Relaxed structures: amorphous Sb50As15Te35

A learned potential made each cell by melting and quenching, and DFT then relaxed it at 0 K.

A cell of the glass, with its volume free (As15Sb49Te34), relaxed in r2SCAN+rVV10:
98
Lattice="14.8266 0 0 0 14.8266 0 0 0 14.8266" pbc="T T T"
Te 9.602 7.085 0.05
Te 3.82 6.385 0.163
Sb 1.854 14.564 0.15
Sb 7.587 3.198 0.291
As 12.901 8.941 0.314
As 8.234 0.54 0.504
Sb 14.716 2.891 0.634
Sb 9.044 11.738 0.659
Sb 5.416 8.605 0.932
Sb 5.821 14.421 1.101
Sb 0.259 10.389 1.154
Sb 11.629 14.16 1.683
Sb 3.516 3.243 1.921
Te 3.002 12.469 1.895
Sb 12.489 6.027 2.01
As 6.924 12.275 2.231
Sb 8.704 8.367 2.436
Sb 1.505 8.083 2.469
As 9.501 0.679 2.623
Sb 6.122 2.186 2.641
Te 10.847 3.746 2.674
Sb 7.285 5.919 3.122
Sb 13.762 0.611 3.204
Sb 4.053 9.357 3.349
Te 14.761 5.024 3.386
Te 10.698 11.737 3.559
Te 2.472 1.243 3.697
Te 3.493 5.137 4.038
Sb 8.501 13.419 4.075
Te 10.858 7.902 4.301
Te 14.551 9.143 4.424
Sb 9.494 5.091 4.93
Sb 5.589 7.347 4.996
Sb 12.674 2.602 5.073
Te 7.308 9.769 5.126
Te 13.825 13.385 5.115
Sb 2.388 13.077 5.391
Te 5.252 13.207 5.483
Te 8.475 2.388 5.816
Sb 14.007 6.693 5.773
Sb 2.619 3.012 5.92
Sb 10.744 0.737 6.155
As 2.645 9.236 6.2
Te 5.314 2.903 6.628
Te 10.598 11.522 6.655
Sb 9.578 8.735 6.904
Sb 14.256 0.642 7.006
Sb 1.839 6.795 7.095
Te 1.369 11.189 7.431
Te 2.439 0.272 7.467
Te 7.693 6.088 7.461
Sb 6.267 11.033 7.507
Sb 5.345 0.266 7.805
As 4.537 8.977 7.842
Te 12.24 7.899 8.101
Sb 12.718 10.716 8.316
As 10.853 1.649 8.698
Te 0.391 3.328 8.825
Sb 12.357 3.946 9.062
Te 13.64 13.805 9.205
Sb 8.305 2.396 9.257
Sb 9.276 5.1 9.612
Te 1.022 7.703 9.611
Te 8.119 9.679 9.583
Sb 3.082 10.151 9.806
Sb 6.33 7.397 9.861
Te 4.724 12.581 10.028
Te 3.86 1.672 10.313
Te 9.997 12.508 10.339
Te 3.927 5.264 10.485
Sb 11.462 0.143 10.884
Sb 2.402 14.091 10.853
Sb 13.565 9.951 11.264
As 6.142 4.058 11.405
As 12.872 2.895 11.481
Sb 0.292 4.375 11.471
Te 12.028 6.704 11.513
As 7.764 5.924 11.681
Te 9.092 1.872 11.923
Te 4.912 9.038 11.959
Sb 7.824 13.19 12.043
Sb 1.019 11.504 12.122
Sb 2.778 7.132 12.372
Sb 5.555 0.867 12.507
Sb 9.671 8.857 12.615
Sb 14.187 7.694 13.143
Te 1.629 2.568 13.231
Sb 11.385 4.348 13.184
As 3.681 13.839 13.193
Sb 7.453 10.632 13.37
Sb 11.78 10.73 13.43
As 5.327 3.296 13.66
Te 14.425 13.442 13.657
As 1.82 9.741 13.931
As 9.596 13.897 13.936
Sb 4.156 10.939 14.491
Te 12.393 1.46 14.557
As 13.562 5.13 14.558

A cell of the glass, with its volume free (As15Sb51Te36), relaxed in r2SCAN+rVV10:
102
Lattice="14.9637 0 0 0 14.9637 0 0 0 14.9637" pbc="T T T"
Sb 1.759 13.641 0.067
Sb 4.579 13.536 0.729
Sb 11.99 13.956 0.72
Te 5.453 2.548 0.963
Sb 6.886 5.896 1.013
Te 13.649 4.923 1.25
Sb 12.504 8.662 1.24
Sb 10.8 4.704 1.586
Sb 8.41 8.405 1.595
As 13.161 1.265 1.663
Sb 8.146 2.401 1.813
Te 3.424 10.111 2.119
Te 14.285 12.253 2.288
As 4.372 0.625 2.45
Sb 14.799 7.314 2.354
Sb 5.919 11.409 2.558
As 7.939 14.807 2.573
Te 4.38 6.52 2.671
Sb 0.549 0.578 2.79
Te 1.553 3.208 2.809
Te 10.046 11.552 2.875
Sb 10.688 7.214 2.995
Sb 12.53 10.379 3.54
Sb 11.821 2.832 3.614
Sb 10.397 0.212 3.708
Sb 4.857 3.987 3.881
Te 6.949 8.993 4.136
As 6.123 0.303 4.176
Te 7.675 3.985 4.194
Sb 1.552 10.802 4.319
As 2.625 13.277 4.265
Te 14.149 7.251 5.027
Sb 5.205 12.814 5.009
Sb 12.78 13.164 5.328
Sb 8.728 10.94 5.364
Sb 14.422 0.622 5.588
Sb 1.113 3.39 5.699
Te 1.933 6.173 5.761
Sb 9.34 6.991 5.928
Te 3.392 1.597 6.045
Te 3.618 9.786 6.054
Te 10.722 4.466 6.227
Te 10.094 0.888 6.453
Te 4.567 5.016 6.625
Sb 1.694 14.073 6.691
Sb 10.831 9.354 6.753
Te 14.685 11.665 6.755
As 13.268 4.409 6.943
Sb 5.773 7.6 7.132
Te 10.865 13.371 7.484
Sb 6.676 2.112 7.642
Sb 13.395 1.956 8.102
Sb 1.987 8.714 8.109
Te 7.111 10.524 8.271
Sb 7.217 14.312 8.339
Te 7.957 6.319 8.441
Te 0.888 3.266 8.74
Te 13.503 8.324 8.86
Te 4.653 13.518 9.167
Sb 3.072 1.063 9.347
Te 8.83 2.853 9.326
As 4.253 7.743 9.328
Sb 13.614 5.554 9.395
Sb 9.316 9.134 9.399
Te 1.98 11.115 9.66
As 5.18 2.646 9.782
As 5.248 9.878 10.117
Sb 14.188 11.395 10.05
Te 14.582 14.229 10.135
Te 11.036 5.723 10.719
Te 10.346 11.571 10.747
Sb 3.57 4.975 10.817
As 8.281 14.601 10.778
Te 12.041 2.365 10.972
Sb 7.178 1.976 11.511
Sb 12.116 14.521 11.521
Sb 6.498 5.926 11.63
Sb 12.188 8.31 11.581
Sb 7.159 8.815 11.701
As 1.887 1.51 11.788
Sb 6.65 12.724 11.828
Te 1.759 7.034 12.029
As 0.152 4.962 12.282
Sb 2.661 13.957 12.287
As 3.508 3.113 12.794
Te 3.595 10.351 12.838
Te 14.093 10.654 12.844
Sb 5.239 14.819 13.208
Sb 12.805 5.921 13.275
Te 8.5 4.994 13.573
Sb 10.481 11.149 13.552
As 13.756 14.261 13.648
Sb 11.321 2.889 13.694
Te 9.87 8.356 13.684
As 5.294 6.804 14.018
Te 9.89 0.463 14.157
Sb 14.004 1.911 14.173
Sb 5.86 9.45 14.248
Te 7.986 12.243 14.33
Sb 1.65 4.112 14.442
Sb 1.487 10.719 14.819
Sb 2.774 6.777 14.928

A cell of the glass, with its volume free (As15Sb49Te34), relaxed in r2SCAN+rVV10:
98
Lattice="14.6682 0 0 0 14.6682 0 0 0 14.6682" pbc="T T T"
Te 8.329 7.816 0.058
As 4.606 6.576 0.437
Sb 1.181 11.351 0.403
Te 13.163 1.224 0.511
Sb 10.671 2.621 0.505
Te 4.01 2.7 0.549
Te 0.109 4.399 0.556
As 5.869 10.75 0.651
Sb 12.132 13.076 1.066
Sb 7.315 14.106 1.241
Sb 11.239 6.876 1.472
As 0.061 9.224 1.546
Sb 1.865 0.391 1.763
Te 10.156 10.815 1.882
Sb 6.491 5.634 2.062
Sb 3.67 11.034 2.109
Te 7.449 1.933 2.491
Sb 7.282 9.382 2.524
Te 0.175 12.954 2.741
Sb 3.298 8.005 2.809
Te 4.241 13.788 2.845
As 2.251 5.521 3.063
Te 10.452 3.529 3.164
Sb 4.441 3.894 3.178
Te 13.416 6.691 3.327
Te 10.897 14.291 3.586
As 5.73 7.519 3.766
Te 1.547 1.942 4.089
Sb 13.071 3.955 4.126
Te 12.79 10.446 4.409
Te 9.34 7.485 4.485
Sb 1.945 9.867 4.658
Sb 10.201 11.629 4.69
Te 6.546 11.013 4.838
Sb 7.867 0.321 4.916
As 12.186 0.589 5.68
Sb 1.623 5.307 5.658
Sb 11.819 7.671 5.795
Te 7.598 4.239 6.138
Sb 1.271 14.664 6.119
Sb 9.871 2.237 6.181
Sb 4.046 13.767 6.164
Sb 5.989 1.932 6.423
Te 4.375 4.917 6.434
Te 11.994 4.733 6.618
Te 1.124 7.941 6.607
Sb 7.527 8.846 6.628
Sb 3.947 10.833 6.606
Sb 13.858 11.799 6.705
Sb 4.747 7.745 6.937
As 11.532 13.24 6.91
Te 7.712 13.164 7.461
Te 10.44 9.88 7.726
Sb 1.874 2.306 7.921
As 12.99 9.983 8.471
Sb 8.965 6.812 8.724
Te 13.905 2.018 8.916
Te 2.043 10.827 8.949
As 4.421 14.038 8.949
Sb 6.806 0.72 9.009
Te 9.892 2.019 8.979
Te 6.352 10.135 9.121
Sb 0.539 13.247 9.435
Sb 11.27 13.83 9.539
Sb 7.691 4.329 9.585
Te 0.31 6.455 9.573
Sb 2.84 5.041 9.747
Sb 9.108 11.829 9.688
Te 11.508 6.513 9.816
Sb 4.286 7.636 9.784
As 2.882 0.964 10.048
As 12.996 11.813 10.126
Te 4.808 2.714 10.613
As 8.008 8.048 10.916
As 6.235 6.307 10.977
Sb 0.189 8.921 11.034
Sb 4.749 12.178 10.981
Sb 13.539 3.616 11.323
Sb 7.34 13.325 11.641
Te 10.585 10.353 11.922
Te 8.804 4.028 12.217
Sb 12.735 0.951 12.276
Sb 9.945 6.632 12.315
Sb 0.525 14.047 12.287
As 2.534 5.491 12.355
Te 2.527 9.438 12.746
Sb 1.319 3.184 12.891
As 13.812 7.353 12.937
Te 13.444 11.915 13.13
Sb 4.983 4.742 13.206
Te 3.911 13.815 13.283
Sb 6.216 0.743 13.507
Sb 8.579 11.43 13.625
Sb 5.748 8.558 13.677
Sb 12.175 4.939 14.098
Te 9.713 14.059 14.114
Sb 1.313 7.422 14.512
Sb 12.553 9.036 14.644

A cell of the glass, with its volume free (As15Sb51Te36), relaxed in r2SCAN+rVV10:
102
Lattice="15.0055 0 0 0 15.0055 0 0 0 15.0055" pbc="T T T"
Te 8.72 6.935 0.14
Sb 4.72 12.173 0.41
Sb 8.904 3.802 0.666
Sb 14.994 3.972 0.953
Te 1.201 10.127 0.985
As 4.724 8.305 1.053
Sb 0.23 13.6 1.102
Te 12.304 9.75 1.225
Te 8.912 0.787 1.324
Te 14.88 6.77 1.407
Sb 3.056 14.246 1.482
Sb 12.092 6.988 1.638
As 12.472 3.741 1.733
Te 8.101 10.849 1.744
As 6.11 4.677 1.788
Sb 3.538 5.297 1.78
Sb 12.081 1.043 2.034
As 3.628 10.315 2.053
Sb 5.587 2.094 2.308
As 2.993 2.724 2.463
Sb 6.95 8.397 2.582
Te 14.714 0.612 3.084
Te 11.355 13.048 3.545
Te 9.468 4.017 3.91
Te 6.411 13.847 3.896
Te 0.075 3.967 4.101
Sb 12.147 10.243 4.058
Te 0.187 11.737 4.114
Sb 6.724 5.284 4.354
Te 9.69 8.696 4.395
Sb 0.675 6.718 4.572
Sb 8.044 11.433 4.57
Te 3.877 6.279 4.83
Sb 5.651 9.808 4.783
Sb 9.881 1.4 4.942
Sb 2.962 3.443 5.044
Te 13.004 7.496 5.149
Sb 4.233 12.793 5.278
Sb 13.399 13.555 5.409
Te 5.863 2.888 5.593
Te 2.708 0.19 5.976
Sb 1.637 10.17 5.998
Sb 11.959 4.54 6.507
Sb 7.68 0.707 6.742
As 11.695 1.906 6.883
Sb 6.47 8.113 6.972
Sb 10.476 8.359 7.146
Te 12.476 11.29 7.147
Te 0.985 6.37 7.414
Sb 9.461 5.595 7.54
Sb 14.376 9.059 7.474
Te 9.566 13.546 7.573
Te 5.699 12.643 7.721
Te 0.04 2.178 7.834
Te 8.306 9.982 8.015
Sb 3.941 8.807 8.172
Sb 1.765 12.103 8.201
Sb 4.069 0.815 8.423
Sb 2.669 3.386 8.689
Sb 8.293 2.674 8.768
Sb 13.794 4.848 8.756
As 10.602 1.345 9.027
As 4.081 11.267 9.255
Te 5.381 4.977 9.496
Te 13.159 13.86 9.529
Te 12.425 7.44 9.72
Sb 0.636 10.195 10.02
Te 6.818 0.81 10.415
Sb 14.375 1.309 10.427
Sb 10.191 5.821 10.386
Sb 9.712 13.307 10.435
As 2.415 14.898 10.418
Sb 10.976 10.67 10.512
Te 11.949 3.004 10.644
Sb 4.357 7.35 10.648
Te 1.758 6.266 10.713
Te 7.948 7.836 10.912
Sb 2.296 2.437 11.408
Te 7.315 11.981 11.363
Sb 14.718 12.519 11.468
Sb 5.083 3.293 12.18
Sb 4.188 13.93 12.245
Sb 8.882 1.07 12.355
Sb 0.037 7.748 12.352
Sb 8.986 10.03 12.483
As 3.726 9.695 12.628
Te 8.201 3.771 12.824
Sb 12.669 10.989 12.825
Te 14.155 5.082 13.095
Sb 6.577 6.825 13.287
As 2.862 11.891 13.492
Sb 11.572 6.283 13.826
Te 14.851 0.371 13.883
Te 3.347 4.969 13.896
Sb 12.055 0.504 14.106
As 5.758 9.328 14.059
As 3.27 0.596 14.194
Sb 2.2 8.101 14.235
Te 11.079 12.835 14.301
Sb 7.252 14.724 14.312
As 11.347 3.7 14.545
As 5.423 1.687 14.576

A cell of the glass, with its volume free (As15Sb49Te34), relaxed in r2SCAN+rVV10:
98
Lattice="14.7424 0 0 0 14.7424 0 0 0 14.7424" pbc="T T T"
Te 4.57 4.005 0.186
Sb 14.481 13.297 0.17
As 4.002 14.719 0.173
Sb 9.102 2.417 0.264
Sb 14.465 5.753 0.339
Te 14.143 2.886 0.819
As 4.972 8.374 0.841
Te 8.431 9.952 0.806
Sb 5.952 1.656 1.037
Te 7.858 5.547 1.275
As 11.322 8.535 1.423
As 13.921 10.752 1.733
Sb 12.433 14.71 1.801
Sb 1.895 14.398 1.947
Te 2.567 11.638 2.152
Te 10.676 12.418 2.286
Sb 5.299 6.175 2.381
As 13.212 7.04 2.369
Te 6.93 13.197 2.473
Sb 0.616 8.671 2.629
Te 9.875 2.182 3.022
Sb 11.593 4.552 3.064
Te 2.243 3.038 3.249
As 11.96 10.264 3.16
Sb 9.387 6.59 3.456
Sb 4.941 11.625 3.668
Te 5.94 2.366 3.816
Sb 2.627 5.875 4.305
Te 6.54 7.95 4.503
Sb 14.308 2.411 4.639
Te 14.597 14.31 4.608
As 3.981 13.878 4.732
Sb 7.566 0.206 4.859
Sb 8.622 4.35 5.164
Sb 8.609 10.752 5.235
Te 14.733 9.466 5.334
Te 3.895 8.6 5.372
Sb 3.389 2.286 5.755
As 11.225 4.46 5.857
Sb 13.113 7.166 5.912
Sb 10.422 13.046 6.001
Te 11.619 1.834 6.089
Te 10.207 8.533 6.116
Sb 1.932 12.848 6.095
Te 4.461 4.89 6.244
As 0.761 5.629 6.329
As 5.764 13.628 6.352
Sb 0.894 3.049 7.147
Sb 11.966 10.918 7.309
Te 8.108 1.573 7.573
Te 7.559 5.602 7.585
Te 7.067 10.568 7.613
Sb 5.217 0.716 8.216
Sb 4.093 8.396 8.257
Te 14.031 12.723 8.284
Te 2.34 14.414 8.427
Sb 13.071 1.452 8.54
Sb 1.622 6.805 8.617
Te 3.405 11.275 8.569
Sb 9.187 13.629 8.563
Te 13.107 7.831 8.727
Sb 0.703 10.353 8.894
Sb 7.225 8.083 9.002
Sb 10.216 4.526 9.11
Te 13.056 4.088 9.489
Sb 10.338 7.475 9.486
Sb 2.906 4.455 9.795
Te 10.505 11.014 9.768
Sb 6.596 3.434 9.969
Te 10.843 0.636 10.123
Sb 6.059 13.329 10.143
Te 5.176 5.729 10.896
Sb 12.588 12.632 11.329
As 7.757 0.073 11.512
Te 8.781 4.284 11.569
Sb 3.586 8.879 11.624
Sb 14.407 10.33 11.578
As 3.928 13.276 11.729
Sb 0.557 7.359 11.858
Te 6.204 9.959 11.951
Te 1.415 4.512 12.19
Te 10.903 7.882 12.26
Te 14.571 0.126 12.462
Sb 3.552 1.067 12.518
Sb 6.272 2.03 12.538
Sb 12.925 5.834 12.51
Sb 12.788 2.344 13.13
Sb 9.273 11.092 13.07
Sb 1.982 10.714 13.252
Sb 7.857 13.539 13.814
Sb 3.506 6.988 13.853
As 11.72 11.892 13.908
Sb 7.129 7.925 14.039
Sb 5.164 12.381 13.958
Sb 10.912 0.353 14.107
As 1.21 8.288 14.312
As 12.829 9.683 14.475
Te 10.725 4.659 14.611

A cell of the glass, with its volume free (As15Sb51Te36), relaxed in r2SCAN+rVV10:
102
Lattice="14.8997 0 0 0 14.8997 0 0 0 14.8997" pbc="T T T"
Sb 9.978 5.495 0.14
Sb 2.241 5.331 0.159
As 8.94 13.584 0.23
Sb 12.657 12.063 0.336
As 0.336 11.208 0.607
Sb 4.456 0.669 0.866
Te 5.866 10.77 0.974
Te 8.656 2.014 1.317
Te 4.837 6.249 1.284
Sb 2.252 13.074 1.258
Sb 8.504 9.902 1.532
Te 2.642 2.63 1.949
Sb 12.018 9.691 1.943
As 8.302 4.544 2.062
Sb 0.129 5.943 2.077
Te 12.461 3.022 2.223
Sb 3.668 8.945 2.488
Sb 11.971 13.824 2.546
Sb 0.917 0.347 2.684
Te 6.144 0.072 3.036
Sb 14.601 10.422 3.109
As 1.14 8.126 3.22
Sb 8.485 12.491 3.243
Sb 11.637 6.192 3.305
Te 2.693 11.58 3.686
As 10.977 11.568 3.681
Te 7.9 7.671 3.937
As 9.883 4.297 3.99
Sb 14.361 3.15 4.208
Te 5.668 3.324 4.209
Te 13.992 13.393 4.675
As 2.292 5.174 4.758
Sb 4.846 5.989 4.834
Te 9.574 0.116 4.909
Sb 10.524 8.383 4.923
Sb 2.555 0.838 5
Sb 4.574 13.581 5.039
Te 13.199 5.462 5.529
As 8.442 5.579 5.616
Te 7.284 11.427 5.615
Sb 1.129 7.332 5.789
Sb 11.984 11.876 6.224
Te 3.511 8.895 6.389
Te 13.377 9.413 6.351
Sb 9.83 2.489 6.6
Sb 13.528 1.757 6.655
Sb 6.969 3.127 6.687
As 2.365 3.722 6.742
Sb 0.698 14.645 6.936
As 10.119 6.756 7.033
Sb 8.338 13.665 7.12
Te 5.939 0.372 7.155
Sb 5.151 6.735 7.665
Sb 0.946 10.803 7.651
Sb 8.252 8.49 7.977
Te 3.418 12.568 8.027
As 0.266 3.342 8.088
Sb 5.373 10.508 8.606
Sb 2.872 5.384 8.786
Sb 13.916 5.665 8.903
Te 10.073 10.376 9.081
Sb 11.505 14.549 9.095
Te 9.252 1.354 9.183
Sb 11.226 4.548 9.23
Te 2.271 1.129 9.274
Te 7.147 4.894 9.435
Te 14.236 12.321 9.487
Sb 12.221 8.591 9.623
Sb 4.504 3.181 9.727
Sb 1.417 8.915 9.845
Te 7.113 12.261 10.06
Sb 4.418 14.241 10.173
Sb 13.67 1.259 10.306
Sb 7.84 7.351 10.624
Te 3.88 9.878 10.958
Sb 10.597 6.651 11.135
As 0.157 5.643 11.357
Te 10.636 13.255 11.478
Te 11.738 2.883 11.584
Sb 0.191 10.782 11.749
As 1.019 3.333 11.793
Te 4.029 6.465 11.904
Te 2.983 12.847 12.246
Te 6.743 0.879 12.332
Te 12.662 9.475 12.266
Sb 13.808 14.155 12.436
Sb 3.691 3.733 12.481
Sb 6.858 11.069 12.749
Te 8.747 4.325 12.803
Sb 12.973 5.222 13.043
Sb 9.864 0.475 13.324
Te 1.513 0.108 13.438
As 1.527 7.647 13.67
Sb 9.566 11.201 14.035
Sb 5.146 8.164 14.082
Te 14.855 3.396 14.239
Sb 6.399 13.519 14.201
Te 8.434 7.767 14.33
Te 12.519 0.729 14.503
Sb 6.401 2.664 14.531
As 2.792 9.433 14.838
Te 13.964 7.591 14.895
